Relaxed structures from a DFT study of these cases:
- tetrakis(tert-butoxo)hafnium adsorbed on amorphous TiO2 with 4.1 OH per nm²
- the reaction O-H* + Hf(OtBu)4 → O-Hf(OtBu)3* + tBuOH (Hf(OtBu)4 = tetrakis(tert-butoxo)hafnium) on amorphous TiO2 with 4.1 OH per nm²
- the reaction Hf(OtBu)4 → Hf(OtBu)3* + OtBu* (Hf(OtBu)4 = tetrakis(tert-butoxo)hafnium) on amorphous TiO2 with 4.1 OH per nm²

They can include metastable forms and reference structures, such as a clean host or a free molecule. Learned potentials proposed many of the starting structures, and made any amorphous part.

A slab (C16H42HfO79Ti36), relaxed in r2SCAN+rVV10 with the first 47 atoms held:
174
Lattice="13 0 0 -6.5 11.2583 0 0 0 35" pbc="T T F"
O 7.145 3.862 6
O -3.152 5.491 6.403
O 4.19 3.112 6.476
O 3.922 0.177 6.751
Ti 8.773 4.061 6.781
O -2.293 8.465 6.923
O 9.6 2.466 7.042
Ti 5.65 3.967 7.07
Ti -2.344 6.75 7.476
Ti 3.905 1.723 7.724
O 5.365 5.664 7.66
Ti -2.189 10.043 7.885
O -0.652 6.258 7.987
Ti 9.406 1.253 8.396
O 8.118 4.448 8.43
O 4.618 8.38 8.356
O 4.009 11.092 8.418
O 5.609 2.754 8.466
O 7.615 0.843 8.588
O 2.293 1.978 8.579
O -0.467 9.516 8.633
O -3.709 9.711 8.83
Ti 5.281 6.845 9.042
O 4.681 0.531 9.054
O -3.212 6.684 9.059
O 7.301 7.459 9.077
O 1.489 4.777 9.332
O 6.505 10.214 9.358
Ti 4.756 9.804 9.48
Ti 6.247 1.338 9.596
Ti 8.244 5.801 9.605
Ti 0.102 5.889 9.558
Ti -5.104 9.102 9.731
O 9.808 2.031 9.946
O 3.756 6.204 9.909
Ti 1.299 1.832 10.098
Ti 0.307 9.35 10.187
O 2.165 9.78 10.227
O -0.526 1.768 10.281
O 6.402 5.481 10.282
O 0.693 7.411 10.531
Ti 2.87 4.807 10.566
O -1.097 5.112 10.661
O 4.293 3.589 10.766
O 5.373 8.192 10.752
O -0.17 11.157 10.923
O 1.778 0.325 10.963
O 6.782 2.573 11.071
Ti 10.988 1.425 11.198
O 8.9 5.043 11.156
O 1.808 3.079 11.344
O -1.376 8.982 11.285
O 4.39 10.724 11.276
Ti 5.807 4.259 11.447
O -4.389 8.747 11.426
Ti -2.454 4.949 11.835
Ti 2.661 10.139 11.959
O 10.696 3.056 12.147
O 1.959 5.517 12.1
O 8.768 0.727 12.156
Ti 1.516 7.298 12.294
Ti -2.838 8.577 12.325
O 4.684 5.583 12.369
Ti 5.074 7.497 12.361
O 3.125 8.13 12.353
O 0.932 9.358 12.435
O -2.433 6.766 12.526
Ti -0.747 10.429 12.626
Ti 2.15 0.088 12.729
Ti 7.456 1.857 12.685
O -2.699 10.606 12.727
O 6.802 6.98 12.981
O 11.912 1.191 13.079
Ti 1.869 3.397 13.216
O 6.337 3.888 13.32
O 6.254 0.756 13.455
O 5.455 8.97 13.465
O 2.15 1.645 13.594
O -5.599 10.339 13.591
O -2.219 4.747 13.785
Ti -1.459 3 13.883
O 0.508 6.896 13.863
Ti 5.414 10.802 13.898
O 0.258 3.678 13.953
H 0.247 5.967 13.97
Ti 7.321 8.356 14
O -1.16 9.191 14.004
O 3.487 10.493 14.001
O 8.379 2.6 14.141
O -3.774 8.182 14.051
O 3.249 4.024 14.225
Ti 4.779 4.951 14.2
Ti -2.928 6.436 14.42
O 4.378 6.69 14.66
H 7.072 0.362 15.037
O 8.527 5.605 15
Ti 7.491 4.153 15.066
Ti -0.36 8.256 15.298
O 10.778 2.42 15.382
O 1.436 8.843 15.36
H 4.065 1.562 15.534
O -1.62 6.848 15.517
O 7.868 0.328 15.596
Ti 2.714 10.041 15.62
O 5.789 11.152 15.632
O 5.876 4.67 15.688
O 6.747 8.098 15.683
H 1.935 0.1 15.793
Ti 9.059 1.867 15.813
H 5.024 0.109 15.896
Ti 5.03 7.568 16.139
H -3.491 9.971 16.097
H 6.446 10.62 16.105
C 4.511 0.966 16.335
O 3.998 9.002 16.425
O 8.167 3.2 16.551
C -4.03 10.8 16.564
O 9.837 0.345 16.819
H 10.808 0.33 16.855
H 5.241 1.578 16.87
O -0.743 9.083 16.878
H 2.213 2.245 17.153
C 3.44 0.462 17.302
H -4.747 10.377 17.278
H 8.422 6.768 17.386
H -2.376 5.465 17.521
H 0.018 9.192 17.527
H 5.37 5.676 17.553
O 4.975 6.557 17.625
H 1.918 7.663 17.714
C 2.691 1.637 17.925
O -2.442 10.984 18.331
H 3.384 2.266 18.485
C 8.306 6.619 18.46
H 0.643 6.712 18.515
H 1.923 1.276 18.613
C -2.532 5.354 18.594
H 7.741 5.699 18.626
C 1.569 7.273 18.674
H 9.939 4.417 18.779
O -2.616 7.726 18.834
H 7.73 7.455 18.863
H 2.884 9.691 18.875
H 2.335 6.588 19.044
H -1.555 5.305 19.081
C -3.329 6.539 19.136
O 0.304 9.261 19.127
Hf -1.711 9.391 19.153
C 1.327 8.415 19.66
C 2.586 9.256 19.831
H 3.414 8.648 20.201
H 2.4 10.069 20.535
C -3.489 6.429 20.649
H 8.965 5.522 20.916
H -0.041 7.258 20.875
H 2.606 0.376 21.027
H -4.032 7.292 21.035
C 0.862 7.862 21.003
O -2.063 9.724 21.009
H 4.212 1.104 21.109
H -2.51 6.4 21.133
H 1.633 7.232 21.451
C 3.466 0.546 21.678
H 0.632 8.679 21.687
C -2.457 10.472 22.144
H -4.386 9.508 22.271
H -0.453 11.215 22.443
H 3.146 1.151 22.529
C -3.509 9.667 22.901
C -1.224 10.694 23.014
H -3.105 8.694 23.183
H -0.821 9.736 23.348
H -3.823 10.192 23.805
H 5.03 0.033 23.894

A slab (C12H32HfO78Ti36), relaxed in r2SCAN+rVV10 with the first 47 atoms held:
159
Lattice="13 0 0 -6.5 11.2583 0 0 0 35" pbc="T T F"
O 7.145 3.862 6
O -3.152 5.491 6.403
O 4.19 3.112 6.476
O 3.922 0.177 6.751
Ti 8.773 4.061 6.781
O -2.293 8.465 6.923
O 9.6 2.466 7.042
Ti 5.65 3.967 7.07
Ti -2.344 6.75 7.476
Ti 3.905 1.723 7.724
O 5.365 5.664 7.66
Ti -2.189 10.043 7.885
O -0.652 6.258 7.987
Ti 9.406 1.253 8.396
O 8.118 4.448 8.43
O 4.618 8.38 8.356
O 4.009 11.092 8.418
O 5.609 2.754 8.466
O 7.615 0.843 8.588
O 2.293 1.978 8.579
O -0.467 9.516 8.633
O -3.709 9.711 8.83
Ti 5.281 6.845 9.042
O 4.681 0.531 9.054
O -3.212 6.684 9.059
O 7.301 7.459 9.077
O 1.489 4.777 9.332
O 6.505 10.214 9.358
Ti 4.756 9.804 9.48
Ti 6.247 1.338 9.596
Ti 8.244 5.801 9.605
Ti 0.102 5.889 9.558
Ti -5.104 9.102 9.731
O 9.808 2.031 9.946
O 3.756 6.204 9.909
Ti 1.299 1.832 10.098
Ti 0.307 9.35 10.187
O 2.165 9.78 10.227
O -0.526 1.768 10.281
O 6.402 5.481 10.282
O 0.693 7.411 10.531
Ti 2.87 4.807 10.566
O -1.097 5.112 10.661
O 4.293 3.589 10.766
O 5.373 8.192 10.752
O -0.17 11.157 10.923
O 1.778 0.325 10.963
O 6.761 2.569 11.079
Ti 10.992 1.423 11.203
O 8.896 5.035 11.152
O 1.808 3.08 11.343
O -1.376 8.977 11.284
O 4.386 10.726 11.265
O -4.396 8.741 11.429
Ti 5.798 4.276 11.461
Ti -2.456 4.947 11.827
Ti 2.68 10.118 11.958
O 10.69 3.054 12.146
O 1.947 5.514 12.094
O 8.767 0.714 12.156
Ti 1.502 7.292 12.293
Ti -2.845 8.571 12.321
O 4.653 5.589 12.39
Ti 5.081 7.499 12.355
O 3.118 8.113 12.354
O 0.93 9.347 12.427
O -2.439 6.761 12.514
Ti -0.745 10.408 12.626
Ti 2.165 0.104 12.735
Ti 7.441 1.816 12.663
O -2.693 10.597 12.73
O 6.817 6.954 12.89
O 11.897 1.197 13.129
Ti 1.879 3.414 13.219
O 6.349 3.923 13.317
O 6.268 0.722 13.485
O 5.482 8.938 13.468
O 2.194 1.666 13.594
O -5.554 10.339 13.61
O -2.203 4.755 13.772
O 0.466 6.851 13.845
Ti -1.448 2.988 13.866
O 0.259 3.678 13.947
H 0.215 5.916 13.93
Ti 7.325 8.308 13.946
O -3.756 8.166 14.045
O -1.151 9.166 14.001
O 3.463 10.429 13.968
Ti 5.495 10.771 13.962
O 8.352 2.568 14.141
Ti 4.743 5.03 14.238
O 3.201 4.111 14.254
Ti -2.936 6.419 14.409
O 4.454 6.724 14.795
Ti 7.451 4.149 15.012
O 8.518 5.582 14.97
H 7.084 0.299 15.138
Ti -0.362 8.211 15.282
O 1.447 8.799 15.274
O 10.75 2.486 15.389
O -1.652 6.851 15.55
Ti 2.686 10.001 15.539
O 6.8 7.838 15.568
O 7.897 0.288 15.676
O 5.847 4.561 15.7
O 5.687 10.926 15.659
Ti 9.023 1.913 15.79
H 10.861 0.678 16.199
H 0.719 1.833 16.164
Ti 5.148 7.575 16.364
O 8.142 3.207 16.544
O 3.954 9.026 16.53
O 10.056 0.422 16.72
H 2 0.903 16.945
O -0.689 9.037 16.878
C 1.388 1.805 17.025
H 2.046 2.677 16.982
H 5.126 5.367 17.187
H 8.492 7.548 17.404
H -1.496 8.865 17.372
H -1.001 3.044 17.549
O 4.828 6.235 17.519
Hf 5.109 10.459 17.798
H 7.375 6.266 17.886
O 6.093 8.679 17.944
C 7.951 7.118 18.246
O -0.246 0.636 18.332
C 0.582 1.792 18.321
C -0.323 3.017 18.404
H 0.271 3.934 18.402
H 1.375 10.701 18.385
H -4.592 9.809 18.543
H 2.164 8.358 18.648
C 7.061 8.161 18.911
H 8.672 6.748 18.978
H -0.914 2.989 19.321
O 3.896 10.288 19.262
C -5.087 9.326 19.389
C 1.595 10.914 19.434
H 8.398 0.701 19.525
H 2.161 0.857 19.471
C 1.504 1.725 19.534
H 2.124 2.621 19.591
H 5.642 6.748 19.717
C 2.335 8.534 19.713
H -5.69 10.075 19.905
H 3.145 7.881 20.041
C 2.696 9.996 19.959
H 0.672 10.769 19.997
C 6.275 7.561 20.069
H -4.324 8.969 20.084
H 1.425 8.264 20.253
H 0.915 1.651 20.45
H 5.646 8.325 20.528
H 6.962 7.175 20.825
C 2.951 10.254 21.44
H 9.746 0.035 21.593
H 3.755 9.61 21.8
H 2.056 10.052 22.031

A slab (C12H32HfO78Ti36), relaxed in r2SCAN+rVV10 with the first 47 atoms held:
159
Lattice="13 0 0 -6.5 11.2583 0 0 0 35" pbc="T T F"
O 7.145 3.862 6
O -3.152 5.491 6.403
O 4.19 3.112 6.476
O 3.922 0.177 6.751
Ti 8.773 4.061 6.781
O -2.293 8.465 6.923
O 9.6 2.466 7.042
Ti 5.65 3.967 7.07
Ti -2.344 6.75 7.476
Ti 3.905 1.723 7.724
O 5.365 5.664 7.66
Ti -2.189 10.043 7.885
O -0.652 6.258 7.987
Ti 9.406 1.253 8.396
O 8.118 4.448 8.43
O 4.618 8.38 8.356
O 4.009 11.092 8.418
O 5.609 2.754 8.466
O 7.615 0.843 8.588
O 2.293 1.978 8.579
O -0.467 9.516 8.633
O -3.709 9.711 8.83
Ti 5.281 6.845 9.042
O 4.681 0.531 9.054
O -3.212 6.684 9.059
O 7.301 7.459 9.077
O 1.489 4.777 9.332
O 6.505 10.214 9.358
Ti 4.756 9.804 9.48
Ti 6.247 1.338 9.596
Ti 8.244 5.801 9.605
Ti 0.102 5.889 9.558
Ti -5.104 9.102 9.731
O 9.808 2.031 9.946
O 3.756 6.204 9.909
Ti 1.299 1.832 10.098
Ti 0.307 9.35 10.187
O 2.165 9.78 10.227
O -0.526 1.768 10.281
O 6.402 5.481 10.282
O 0.693 7.411 10.531
Ti 2.87 4.807 10.566
O -1.097 5.112 10.661
O 4.293 3.589 10.766
O 5.373 8.192 10.752
O -0.17 11.157 10.923
O 1.778 0.325 10.963
O 6.76 2.565 11.086
O 8.895 5.029 11.149
Ti 10.991 1.421 11.204
O 1.809 3.079 11.344
O -1.384 8.981 11.255
O 4.386 10.724 11.27
O -4.389 8.757 11.432
Ti 5.797 4.277 11.462
Ti -2.457 4.945 11.824
Ti 2.679 10.11 11.96
O 10.689 3.052 12.146
O 1.945 5.513 12.093
O 8.768 0.712 12.16
Ti 1.497 7.288 12.295
Ti -2.825 8.572 12.321
O 4.648 5.585 12.388
Ti 5.074 7.495 12.353
O 3.113 8.116 12.354
O 0.926 9.352 12.428
O -2.446 6.758 12.506
Ti -0.748 10.421 12.611
Ti 2.16 0.097 12.732
Ti 7.447 1.812 12.667
O -2.687 10.617 12.721
O 6.816 6.951 12.866
O 11.888 1.193 13.13
Ti 1.88 3.407 13.221
O 6.346 3.928 13.323
O 6.275 0.712 13.494
O 5.475 8.93 13.474
O 2.187 1.659 13.595
O -5.561 10.333 13.607
O -2.197 4.757 13.769
O 0.473 6.863 13.848
Ti -1.448 2.99 13.867
O 0.26 3.674 13.948
Ti 7.326 8.299 13.927
O -1.193 9.105 13.918
H 0.236 5.926 13.953
O -3.761 8.16 14.046
O 3.446 10.417 13.989
Ti 5.487 10.765 13.956
O 8.353 2.572 14.142
Ti 4.74 5.033 14.24
O 3.202 4.106 14.256
Ti -2.932 6.419 14.407
O 4.448 6.731 14.779
Ti 7.447 4.155 15.014
O 8.529 5.577 14.973
H 7.076 0.308 15.172
Ti -0.412 8.251 15.272
O 1.398 8.819 15.333
O 10.754 2.495 15.395
O 6.814 7.79 15.543
O -1.653 6.856 15.555
Ti 2.67 10.002 15.566
O 7.896 0.303 15.697
O 5.85 4.586 15.704
O 5.69 10.938 15.651
Ti 9.027 1.923 15.791
H 10.862 0.667 16.181
H 0.634 1.922 16.168
Ti 5.156 7.581 16.348
O 8.14 3.212 16.546
O 3.961 9.029 16.534
O 10.064 0.425 16.72
H 2.008 1.038 16.834
O -0.869 9.202 16.758
H -4.312 8.745 16.867
C 1.35 1.896 16.99
H 1.955 2.805 16.952
H -1.771 9.182 17.094
H 5.12 5.4 17.241
O 4.789 6.272 17.521
H 7.741 6.529 17.543
H -1.024 3.04 17.684
H -4.669 10.206 17.813
Hf 5.127 10.473 17.785
O 6.147 8.711 17.87
C -4.461 9.137 17.874
H 1.837 9.017 18.223
O -0.18 0.61 18.32
C 0.617 1.789 18.324
C -0.318 2.979 18.515
H -3.546 8.997 18.457
H 1.463 10.743 18.474
H 0.25 3.911 18.551
C 7.636 6.905 18.562
C 7.393 8.407 18.571
C 1.626 9.784 18.972
H 6.822 6.376 19.056
H 8.566 6.693 19.093
O 3.945 10.294 19.274
H 2.248 0.81 19.354
H -0.878 2.873 19.446
C 1.602 1.682 19.483
H 2.232 2.571 19.535
H 0.694 9.506 19.467
H 3.341 7.803 19.823
C 7.222 8.903 20.002
C 2.779 9.884 19.968
H 7.07 9.985 20.027
H 1.064 1.579 20.426
H 6.362 8.417 20.465
H 8.801 0.643 20.573
C 3.065 8.524 20.596
H -4.888 8.674 20.59
C 2.479 10.929 21.037
H 2.188 8.15 21.128
H 3.889 8.605 21.306
H 1.595 10.652 21.615
H 3.326 11.021 21.717

A slab (C16H42HfO79Ti36), relaxed in r2SCAN+rVV10 with the first 47 atoms held:
174
Lattice="13 0 0 -6.5 11.2583 0 0 0 35" pbc="T T F"
O 7.145 3.862 6
O -3.152 5.491 6.403
O 4.19 3.112 6.476
O 3.922 0.177 6.751
Ti 8.773 4.061 6.781
O -2.293 8.465 6.923
O 9.6 2.466 7.042
Ti 5.65 3.967 7.07
Ti -2.344 6.75 7.476
Ti 3.905 1.723 7.724
O 5.365 5.664 7.66
Ti -2.189 10.043 7.885
O -0.652 6.258 7.987
Ti 9.406 1.253 8.396
O 8.118 4.448 8.43
O 4.618 8.38 8.356
O 4.009 11.092 8.418
O 5.609 2.754 8.466
O 7.615 0.843 8.588
O 2.293 1.978 8.579
O -0.467 9.516 8.633
O -3.709 9.711 8.83
Ti 5.281 6.845 9.042
O 4.681 0.531 9.054
O -3.212 6.684 9.059
O 7.301 7.459 9.077
O 1.489 4.777 9.332
O 6.505 10.214 9.358
Ti 4.756 9.804 9.48
Ti 6.247 1.338 9.596
Ti 8.244 5.801 9.605
Ti 0.102 5.889 9.558
Ti -5.104 9.102 9.731
O 9.808 2.031 9.946
O 3.756 6.204 9.909
Ti 1.299 1.832 10.098
Ti 0.307 9.35 10.187
O 2.165 9.78 10.227
O -0.526 1.768 10.281
O 6.402 5.481 10.282
O 0.693 7.411 10.531
Ti 2.87 4.807 10.566
O -1.097 5.112 10.661
O 4.293 3.589 10.766
O 5.373 8.192 10.752
O -0.17 11.157 10.923
O 1.778 0.325 10.963
O 6.766 2.563 11.099
O 8.885 5.015 11.146
Ti 10.987 1.428 11.193
O 1.811 3.08 11.341
O -1.402 8.987 11.252
O 4.393 10.723 11.281
Ti 5.807 4.255 11.446
O -4.403 8.797 11.441
Ti -2.469 4.949 11.822
Ti 2.665 10.129 11.943
O 8.769 0.712 12.148
O 10.692 3.057 12.137
O 1.955 5.515 12.096
Ti 1.506 7.3 12.294
Ti -2.823 8.587 12.334
O 4.679 5.585 12.375
Ti 5.068 7.5 12.351
O 3.123 8.113 12.356
O 0.945 9.307 12.402
O -2.504 6.763 12.497
Ti 2.153 0.088 12.725
Ti 7.423 1.782 12.688
Ti -0.734 10.313 12.7
O -2.707 10.619 12.772
O 6.786 7.007 12.991
O 11.914 1.207 13.086
Ti 1.864 3.394 13.204
O 6.298 3.889 13.336
O 5.425 9.005 13.431
O 6.283 0.667 13.528
O 2.161 1.653 13.597
O -5.608 10.372 13.626
O -2.264 4.748 13.779
Ti -1.469 3.026 13.87
O 0.25 3.708 13.929
O 0.503 6.834 13.885
O -1.183 9.02 13.885
Ti 5.399 10.821 13.893
H 0.31 5.884 13.98
Ti 7.296 8.405 13.989
O 3.468 10.536 14.018
O 8.343 2.565 14.145
O -3.829 8.211 14.059
O 3.214 4.059 14.237
Ti 4.762 4.948 14.2
Ti -3.035 6.438 14.383
O 4.397 6.693 14.691
O 8.41 5.611 14.975
H 7.086 0.384 15.073
Ti 7.443 4.127 15.057
O 1.305 9.072 15.194
O 10.799 2.439 15.383
Ti -0.231 8.009 15.429
O -1.826 6.877 15.524
Ti 2.67 10.104 15.617
O 7.83 0.389 15.708
O 5.821 4.592 15.711
O 6.69 8.246 15.694
H -1.745 9.839 15.677
O 5.738 11.087 15.66
Ti 9.071 1.902 15.814
H 4.086 1.924 16.106
Ti 4.999 7.621 16.142
H 6.253 10.378 16.078
H 1.98 0.547 16.193
H 0.548 4.538 16.321
O -1.252 9.473 16.429
O 3.847 8.957 16.471
O 8.194 3.235 16.56
O 9.853 0.388 16.83
H 10.827 0.354 16.805
O 0.402 7.151 16.843
H 1.121 1.924 16.883
H 3.338 3.312 16.898
H -1.052 4.931 16.978
C 1.719 1.044 17.131
C 3.854 2.367 17.078
H 2.575 5.73 17.14
C 0.004 4.818 17.225
H 8.459 7.021 17.245
H 5.468 5.665 17.344
H 4.789 2.574 17.602
O 5.141 6.549 17.588
H 1.106 0.369 17.734
C 0.564 6.111 17.807
C 2.979 1.427 17.894
H 0.107 4.009 17.953
O 3.724 0.232 18.121
C 2.059 6 18.063
H -3.462 5.994 18.207
C 8.631 6.601 18.236
H 7.439 9.054 18.219
H 7.374 0.755 18.319
Hf -1.889 9.842 18.334
H 2.462 6.951 18.413
H 7.788 5.953 18.479
H 2.161 9.848 18.725
H 2.272 5.235 18.814
H -1.257 6.629 18.843
O -3.095 8.496 18.927
H 2.037 2.929 19.127
C -0.194 6.517 19.062
C 7.54 8.631 19.222
C 2.637 2.026 19.251
C -4.24 7.717 19.264
C 7.245 0.858 19.398
H 6.629 8.073 19.447
H 0.185 7.463 19.452
O -0.356 9.994 19.469
H 6.31 1.392 19.586
H 2.066 1.31 19.846
H 8.07 1.46 19.783
H 3.547 2.288 19.794
H -0.08 5.752 19.834
C 2.001 9.977 19.797
H -5.35 9.446 19.941
C 0.708 10.742 20.056
H 2.858 10.518 20.202
H 1.959 8.99 20.262
H -3.128 6.529 20.683
C -4.022 7.155 20.664
H 8.123 6.549 20.969
H -3.894 7.965 21.383
C 0.43 10.853 21.549
H 5.989 0.124 21.718
H 0.354 9.86 21.994
H 7.729 0.142 22.052

A slab (C16H42HfO79Ti36), relaxed in r2SCAN+rVV10 with the first 47 atoms held:
174
Lattice="13 0 0 -6.5 11.2583 0 0 0 35" pbc="T T F"
O 7.145 3.862 6
O -3.152 5.491 6.403
O 4.19 3.112 6.476
O 3.922 0.177 6.751
Ti 8.773 4.061 6.781
O -2.293 8.465 6.923
O 9.6 2.466 7.042
Ti 5.65 3.967 7.07
Ti -2.344 6.75 7.476
Ti 3.905 1.723 7.724
O 5.365 5.664 7.66
Ti -2.189 10.043 7.885
O -0.652 6.258 7.987
Ti 9.406 1.253 8.396
O 8.118 4.448 8.43
O 4.618 8.38 8.356
O 4.009 11.092 8.418
O 5.609 2.754 8.466
O 7.615 0.843 8.588
O 2.293 1.978 8.579
O -0.467 9.516 8.633
O -3.709 9.711 8.83
Ti 5.281 6.845 9.042
O 4.681 0.531 9.054
O -3.212 6.684 9.059
O 7.301 7.459 9.077
O 1.489 4.777 9.332
O 6.505 10.214 9.358
Ti 4.756 9.804 9.48
Ti 6.247 1.338 9.596
Ti 8.244 5.801 9.605
Ti 0.102 5.889 9.558
Ti -5.104 9.102 9.731
O 9.808 2.031 9.946
O 3.756 6.204 9.909
Ti 1.299 1.832 10.098
Ti 0.307 9.35 10.187
O 2.165 9.78 10.227
O -0.526 1.768 10.281
O 6.402 5.481 10.282
O 0.693 7.411 10.531
Ti 2.87 4.807 10.566
O -1.097 5.112 10.661
O 4.293 3.589 10.766
O 5.373 8.192 10.752
O -0.17 11.157 10.923
O 1.778 0.325 10.963
O 6.778 2.572 11.099
Ti 10.991 1.425 11.193
O 8.906 5.046 11.158
O 1.799 3.098 11.324
O -1.379 8.98 11.286
O 4.381 10.735 11.259
O -4.393 8.75 11.436
Ti 5.8 4.269 11.457
Ti -2.451 4.956 11.84
Ti 2.684 10.102 11.956
O 10.701 3.058 12.15
O 1.945 5.51 12.102
O 8.786 0.702 12.176
O 4.665 5.57 12.345
Ti 1.508 7.306 12.299
Ti -2.842 8.585 12.331
Ti 5.106 7.49 12.374
O 3.122 8.127 12.353
O 0.937 9.35 12.431
O -2.429 6.769 12.538
Ti -0.747 10.424 12.63
Ti 2.175 0.138 12.741
Ti 7.478 1.819 12.675
O -2.692 10.609 12.729
O 6.831 7 12.94
O 11.929 1.189 13.089
Ti 1.878 3.478 13.191
O 5.533 9.065 13.318
O 6.308 3.956 13.377
O 6.26 0.744 13.466
O 2.238 1.73 13.536
O -5.525 10.409 13.683
O -2.213 4.752 13.798
Ti -1.45 3.005 13.874
O 0.262 3.689 13.932
O 0.52 6.906 13.882
Ti 5.44 10.814 13.921
H 0.225 5.984 13.966
Ti 7.329 8.394 13.968
O -1.139 9.183 13.995
O 3.504 10.45 14.029
O 8.366 2.619 14.12
O -3.759 8.187 14.07
Ti 4.788 5.023 14.204
O 3.199 4.187 14.251
Ti -2.918 6.444 14.43
O 4.545 6.81 14.495
H 7.092 0.338 15.004
O 8.525 5.608 14.998
Ti 7.481 4.17 15.074
H 4.167 1.836 15.211
Ti -0.363 8.295 15.339
O 10.79 2.391 15.366
O 1.426 8.843 15.446
O -1.624 6.87 15.549
O 7.886 0.319 15.568
O 6.651 8.129 15.585
Ti 2.742 10.024 15.65
O 5.761 11.079 15.688
H 3.711 0.235 15.814
Ti 9.063 1.862 15.775
O 5.866 4.711 15.784
H 1.881 2.937 15.998
C 4.135 1.203 16.099
H 2.976 5.748 16.224
Ti 4.976 7.456 16.239
H 6.119 10.307 16.156
H 1.4 1.27 16.348
H 5.154 1.034 16.458
O 8.202 3.211 16.519
O 4.034 8.956 16.45
O 9.835 0.343 16.821
H 10.809 0.344 16.845
C 1.882 2.16 16.76
O 3.676 6.049 16.812
O -0.866 9.153 16.859
C 3.315 1.873 17.201
H 8.346 7.234 17.188
H -1.744 9.07 17.242
O 3.935 3.101 17.513
H 1.294 2.516 17.609
H 7.072 9.279 17.604
O 5.786 6.791 17.847
Hf 4.899 4.674 18.05
H 2.718 0.073 18.245
C 8.166 6.914 18.215
H 8.199 5.825 18.258
C 3.288 0.985 18.445
H 7.794 1.627 18.412
H 1.459 4.948 18.587
C 6.715 8.937 18.576
H 4.297 0.701 18.746
C 6.81 7.417 18.688
H 5.688 9.274 18.736
H 2.453 7.257 18.79
O 6.478 3.921 18.889
H -4.042 7.312 18.856
H 6.187 1.315 19.066
H 9.084 3.648 19.151
H 2.812 1.514 19.273
C 7.187 1.669 19.314
H 7.344 9.396 19.34
O 3.9 5.192 19.607
C 1.539 4.819 19.668
C 7.118 3.097 19.848
H 1.704 3.76 19.875
C 2.505 7.122 19.872
H 7.623 0.993 20.054
C 8.529 3.629 20.09
H 0.595 5.124 20.126
C 6.539 7.012 20.13
C 2.704 5.644 20.21
H 6.551 5.93 20.236
H 1.584 7.505 20.318
H 3.34 7.714 20.252
H 8.496 4.643 20.493
H 5.566 7.38 20.456
H 9.062 2.994 20.801
H 7.31 7.438 20.775
H 5.291 2.753 20.949
C 6.3 3.125 21.139
H 6.214 4.144 21.521
C 2.846 5.45 21.716
H 6.765 2.503 21.907
H 3.011 4.395 21.943
H 3.703 6.016 22.085
H 1.951 5.787 22.244
